Relaxed crystal structures

La2GeSi3 (Imm2), relaxed in HSE06:
{"group": "Imm2", "cell": {"a": 4.374, "b": 4.453, "c": 13.68}, "sites": [["La", "2a", 0, 0, 0], ["La", "2b", 0, 0.5, 0.2524], ["Si", "2a", 0, 0, 0.4121], ["Ge", "2a", 0, 0, 0.5863], ["Si", "2b", 0, 0.5, 0.6673], ["Si", "2b", 0, 0.5, 0.8369]]}

Th2GeSi3 (Imm2), relaxed in HSE06:
{"group": "Imm2", "cell": {"a": 4.123, "b": 4.023, "c": 15.222}, "sites": [["Th", "2a", 0, 0, 0], ["Th", "2b", 0, 0.5, 0.257], ["Si", "2a", 0, 0, 0.4159], ["Ge", "2a", 0, 0, 0.5838], ["Si", "2b", 0, 0.5, 0.6813], ["Si", "2b", 0, 0.5, 0.8401]]}

Y3GeSi4 (Amm2), relaxed in HSE06:
{"group": "Amm2", "cell": {"a": 4.166, "b": 11.545, "c": 6.64}, "sites": [["Y", "2a", 0, 0, 0.655], ["Y", "4d", 0, 0.3217, 0.6774], ["Ge", "2b", 0.5, 0, 0.2651], ["Si", "4e", 0.5, 0.142, 0.8604], ["Si", "4e", 0.5, 0.3328, 0.0029]]}

LaThGeSi3 (Imm2), relaxed in HSE06:
{"group": "Imm2", "cell": {"a": 4.203, "b": 4.216, "c": 14.59}, "sites": [["La", "2a", 0, 0, 0], ["Th", "2b", 0, 0.5, 0.2532], ["Si", "2a", 0, 0, 0.4103], ["Ge", "2a", 0, 0, 0.587], ["Si", "2b", 0, 0.5, 0.6739], ["Si", "2b", 0, 0.5, 0.8338]]}

Th3GeSi4 (Amm2), relaxed in HSE06:
{"group": "Amm2", "cell": {"a": 4.388, "b": 11.786, "c": 6.753}, "sites": [["Th", "2a", 0, 0, 0.655], ["Th", "4d", 0, 0.3254, 0.6659], ["Ge", "2b", 0.5, 0, 0.2548], ["Si", "4e", 0.5, 0.1426, 0.8538], ["Si", "4e", 0.5, 0.3332, -0.0042]]}

YTh2GeSi4 (Amm2), relaxed in HSE06:
{"group": "Amm2", "cell": {"a": 4.338, "b": 11.68, "c": 6.743}, "sites": [["Y", "2a", 0, 0, 0.655], ["Th", "4d", 0, 0.3251, 0.673], ["Ge", "2b", 0.5, 0, 0.271], ["Si", "4e", 0.5, 0.1363, 0.8569], ["Si", "4e", 0.5, 0.3315, 0.0024]]}

LaTh2GeSi4 (Amm2), relaxed in HSE06:
{"group": "Amm2", "cell": {"a": 4.349, "b": 12.107, "c": 6.826}, "sites": [["La", "2a", 0, 0, 0.655], ["Th", "4d", 0, 0.3227, 0.6641], ["Ge", "2b", 0.5, 0, 0.2477], ["Si", "4e", 0.5, 0.1561, 0.844], ["Si", "4e", 0.5, 0.3359, -0.0088]]}

Y2ThGeSi4 (Amm2), relaxed in HSE06:
{"group": "Amm2", "cell": {"a": 4.239, "b": 11.737, "c": 6.665}, "sites": [["Th", "2a", 0, 0, 0.655], ["Y", "4d", 0, 0.3214, 0.67], ["Ge", "2b", 0.5, 0, 0.2458], ["Si", "4e", 0.5, 0.1454, 0.8582], ["Si", "4e", 0.5, 0.3337, -0.0046]]}

Sc3GeSi4 (Amm2), relaxed in r2SCAN:
{"group": "Amm2", "cell": {"a": 3.87, "b": 11.047, "c": 6.415}, "sites": [["Sc", "2a", 0, 0, 0.655], ["Sc", "4d", 0, 0.3182, 0.6864], ["Ge", "2b", 0.5, 0, 0.2513], ["Si", "4e", 0.5, 0.1329, 0.8741], ["Si", "4e", 0.5, 0.3333, 0.0086]]}

LuTh2GeSi4 (Amm2), relaxed in HSE06:
{"group": "Amm2", "cell": {"a": 4.319, "b": 11.585, "c": 6.724}, "sites": [["Lu", "2a", 0, 0, 0.655], ["Th", "4d", 0, 0.3251, 0.6735], ["Ge", "2b", 0.5, 0, 0.2709], ["Si", "4e", 0.5, 0.1313, 0.8571], ["Si", "4e", 0.5, 0.3313, 0.0028]]}

YTh2GeSi4 (Amm2), relaxed in r2SCAN:
{"group": "Amm2", "cell": {"a": 4.316, "b": 11.789, "c": 6.815}, "sites": [["Y", "2a", 0, 0, 0.655], ["Th", "4d", 0, 0.3249, 0.6739], ["Ge", "2b", 0.5, 0, 0.2815], ["Si", "4e", 0.5, 0.1421, 0.854], ["Si", "4e", 0.5, 0.3318, 0.0043]]}

YTh2GeSi4 (Cmcm), relaxed in HSE06:
{"group": "Cmcm", "cell": {"a": 4.202, "b": 39.082, "c": 4.055}, "sites": [["Y", "4c", 0, 0.2815, 0.25], ["Th", "4c", 0, 0.4547, 0.25], ["Th", "4c", 0, 0.6353, 0.25], ["Ge", "4c", 0, 0.206, 0.25], ["Si", "4c", 0, 0.0153, 0.25], ["Si", "4c", 0, 0.0756, 0.25], ["Si", "4c", 0, 0.8939, 0.25], ["Si", "4c", 0, 0.8342, 0.25]]}

YTh2GeSi4 (Fdd2), relaxed in HSE06:
{"group": "Fdd2", "cell": {"a": 5.782, "b": 17.368, "c": 13.77}, "sites": [["Y", "8a", 0, 0, 0], ["Th", "16b", 0.7463, 0.0802, 0.2551], ["Ge", "8a", 0, 0, 0.4448], ["Si", "16b", 0.7635, 0.0775, 0.6629], ["Si", "16b", 0.7399, 0.0869, 0.8375]]}

Th3GeSi4 (Fdd2), relaxed in HSE06:
{"group": "Fdd2", "cell": {"a": 5.81, "b": 17.434, "c": 14.03}, "sites": [["Th", "8a", 0, 0, 0], ["Th", "16b", 0.7485, 0.0813, 0.2548], ["Ge", "8a", 0, 0, 0.4363], ["Si", "16b", 0.7668, 0.0765, 0.6632], ["Si", "16b", 0.7467, 0.0875, 0.836]]}
